Relaxed surfaces of Sc2Pd6B (R-3m)

Miller indices refer to the conventional cell with roughly a = 5.9 Å, c = 13.6 Å. A slab's termination, or an adsorbate's site, needn't be the most stable one. Unless it was free, the lattice is the bulk crystal's, which may come from another functional.

A (0001) slab with C added as an adsorbate (6 B, 1 C, 36 Pd and 12 Sc atoms), relaxed in RPBE with the first 27 atoms held:
55
Lattice="0 10.277 0 -8.9002 5.1385 0 0 0 21.906" pbc="T T F"
Pd -4.393 2.537 6.15
Pd -1.54 2.537 6.15
Pd -5.933 5.204 6.15
Pd 0 5.204 6.15
Pd -7.36 7.675 6.15
Pd -4.507 7.675 6.15
Pd -1.427 7.675 6.15
Pd -2.967 10.342 6.15
Pd -7.473 12.814 6.15
Sc 0 0 6.28
Sc -2.967 5.139 6.28
Sc -5.933 10.277 6.28
B -5.933 3.426 7.27
B 0 3.426 7.27
B -2.967 8.564 7.27
Sc -2.967 1.713 8.396
Sc -5.933 6.851 8.396
Sc 0 6.851 8.396
Pd 0 1.688 8.557
Pd -7.438 4.294 8.557
Pd -4.429 4.294 8.557
Pd -1.505 4.294 8.557
Pd -2.967 6.827 8.557
Pd -7.395 9.433 8.557
Pd -4.472 9.433 8.557
Pd -1.462 9.433 8.557
Pd -5.933 11.965 8.557
Pd -3.02 3.427 10.842
Pd -4.379 5.955 10.765
Pd -5.88 8.566 10.842
Pd -4.521 11.093 10.765
Pd -1.503 0.895 10.872
Pd -7.397 6.033 10.872
Pd -1.485 5.962 10.88
Pd 0 8.65 10.888
Pd -7.415 11.1 10.88
Sc -5.97 3.449 11.029
Sc 0 3.39 11.049
Sc -2.931 8.588 11.029
B -5.701 6.77 12.118
B 0 6.88 12.131
B -3.199 11.908 12.118
Sc -3.104 5.253 13.12
Sc -5.796 10.392 13.12
Sc 0 0.292 13.193
Pd -1.859 2.74 13.305
Pd 0 4.955 13.26
Pd -4.264 7.802 13.287
Pd -1.481 7.793 13.274
Pd -7.041 7.878 13.305
Pd -7.42 12.932 13.274
Pd -4.636 12.941 13.287
Pd -5.983 5.115 13.353
Pd -2.917 10.254 13.353
C 0 2.79 13.746

A (0001) slab with C added as an adsorbate (6 B, 1 C, 36 Pd and 12 Sc atoms), relaxed in RPBE with the first 27 atoms held:
55
Lattice="0 10.277 0 -8.9002 5.1385 0 0 0 21.906" pbc="T T F"
Pd -4.393 2.537 6.15
Pd -1.54 2.537 6.15
Pd -5.933 5.204 6.15
Pd 0 5.204 6.15
Pd -7.36 7.675 6.15
Pd -4.507 7.675 6.15
Pd -1.427 7.675 6.15
Pd -2.967 10.342 6.15
Pd -7.473 12.814 6.15
Sc 0 0 6.28
Sc -2.967 5.139 6.28
Sc -5.933 10.277 6.28
B -5.933 3.426 7.27
B 0 3.426 7.27
B -2.967 8.564 7.27
Sc -2.967 1.713 8.396
Sc -5.933 6.851 8.396
Sc 0 6.851 8.396
Pd 0 1.688 8.557
Pd -7.438 4.294 8.557
Pd -4.429 4.294 8.557
Pd -1.505 4.294 8.557
Pd -2.967 6.827 8.557
Pd -7.395 9.433 8.557
Pd -4.472 9.433 8.557
Pd -1.462 9.433 8.557
Pd -5.933 11.965 8.557
Pd -1.377 0.795 10.801
Pd -1.589 5.934 10.801
Pd -5.933 8.687 10.801
Pd -2.984 3.409 10.876
Pd -7.394 5.989 10.876
Pd -4.473 5.989 10.876
Pd -7.423 11.156 10.876
Pd -4.444 11.156 10.876
Pd -8.883 13.686 10.876
Sc 0 3.426 11.048
Sc -2.967 8.564 11.048
Sc -5.933 3.426 11.062
B -2.782 1.606 12.088
B -0.184 6.745 12.088
B -5.933 7.064 12.088
Sc -0.063 0.036 13.129
Sc -2.904 5.175 13.129
Sc -5.933 10.204 13.129
Pd -1.375 2.541 13.336
Pd -0.079 5.059 13.336
Pd -1.591 7.679 13.336
Pd -7.446 7.816 13.336
Pd -4.421 7.816 13.336
Pd -2.888 10.198 13.336
Pd -4.27 2.465 13.389
Pd -5.933 5.346 13.389
Pd -7.597 12.742 13.389
C -5.933 3.426 13.602

A (0001) slab (6 B, 36 Pd and 12 Sc atoms), relaxed in RPBE with the first 27 atoms held:
54
Lattice="0 10.277 0 -8.9002 5.1385 0 0 0 21.906" pbc="T T F"
Pd -4.393 2.537 6.15
Pd -1.54 2.537 6.15
Pd -5.933 5.204 6.15
Pd 0 5.204 6.15
Pd -7.36 7.675 6.15
Pd -4.507 7.675 6.15
Pd -1.427 7.675 6.15
Pd -2.967 10.342 6.15
Pd -7.473 12.814 6.15
Sc 0 0 6.28
Sc -2.967 5.139 6.28
Sc -5.933 10.277 6.28
B -5.933 3.426 7.27
B 0 3.426 7.27
B -2.967 8.564 7.27
Sc -2.967 1.713 8.396
Sc -5.933 6.851 8.396
Sc 0 6.851 8.396
Pd 0 1.688 8.557
Pd -7.438 4.294 8.557
Pd -4.429 4.294 8.557
Pd -1.505 4.294 8.557
Pd -2.967 6.827 8.557
Pd -7.395 9.433 8.557
Pd -4.472 9.433 8.557
Pd -1.462 9.433 8.557
Pd -5.933 11.965 8.557
Pd -2.966 3.457 10.847
Pd -1.505 5.987 10.85
Pd -5.934 8.596 10.847
Pd 0 8.6 10.849
Pd -7.395 11.126 10.85
Pd -1.459 0.853 10.852
Pd -7.441 5.992 10.852
Pd -4.427 5.99 10.85
Pd -4.473 11.129 10.85
Sc -5.931 3.433 11.009
Sc 0 3.431 11.013
Sc -2.969 8.572 11.009
B -2.97 1.723 12.136
B -5.931 6.861 12.136
B 0 6.862 12.134
Sc 0 0.005 13.125
Sc -2.97 5.148 13.132
Sc -5.93 10.287 13.132
Pd -4.51 2.614 13.257
Pd -1.434 2.612 13.263
Pd -5.937 5.084 13.257
Pd 0 5.08 13.252
Pd -7.467 7.751 13.263
Pd -4.39 7.753 13.257
Pd -1.541 7.753 13.253
Pd -2.963 10.223 13.257
Pd -7.359 12.892 13.253

A (0001) slab with CH3 added as an adsorbate (6 B, 1 C, 3 H, 36 Pd and 12 Sc atoms), relaxed in RPBE with the first 27 atoms held:
58
Lattice="0 10.277 0 -8.9002 5.1385 0 0 0 21.906" pbc="T T F"
Pd -4.393 2.537 6.15
Pd -1.54 2.537 6.15
Pd -5.933 5.204 6.15
Pd 0 5.204 6.15
Pd -7.36 7.675 6.15
Pd -4.507 7.675 6.15
Pd -1.427 7.675 6.15
Pd -2.967 10.342 6.15
Pd -7.473 12.814 6.15
Sc 0 0 6.28
Sc -2.967 5.139 6.28
Sc -5.933 10.277 6.28
B -5.933 3.426 7.27
B 0 3.426 7.27
B -2.967 8.564 7.27
Sc -2.967 1.713 8.396
Sc -5.933 6.851 8.396
Sc 0 6.851 8.396
Pd 0 1.688 8.557
Pd -7.438 4.294 8.557
Pd -4.429 4.294 8.557
Pd -1.505 4.294 8.557
Pd -2.967 6.827 8.557
Pd -7.395 9.433 8.557
Pd -4.472 9.433 8.557
Pd -1.462 9.433 8.557
Pd -5.933 11.965 8.557
Pd -2.978 3.435 10.845
Pd -4.428 5.975 10.835
Pd -0.006 8.594 10.835
Pd -4.478 11.118 10.839
Pd -1.481 11.119 10.845
Pd -1.493 5.937 10.886
Pd -7.471 6.015 10.886
Pd -5.929 8.593 10.853
Pd -7.39 11.123 10.853
Sc -5.931 3.424 11.007
Sc -0.015 3.417 10.971
Sc -2.967 8.567 11.007
B -5.909 6.833 12.117
B -0.004 6.881 12.117
B -3.006 11.967 12.142
Sc -3.016 5.124 13.115
Sc -0.037 10.241 13.115
Pd -1.456 2.585 13.226
Pd -4.375 7.724 13.238
Pd -7.465 7.759 13.238
Pd -8.88 10.21 13.238
Sc -5.926 10.281 13.159
Pd -7.365 12.903 13.238
Pd -5.938 5.074 13.265
Pd -1.541 7.736 13.265
Pd -2.98 10.202 13.279
Pd -4.521 12.872 13.279
C -7.54 9.349 15.033
H -6.607 9.888 15.317
H -7.473 8.375 15.547
H -8.35 9.895 15.547
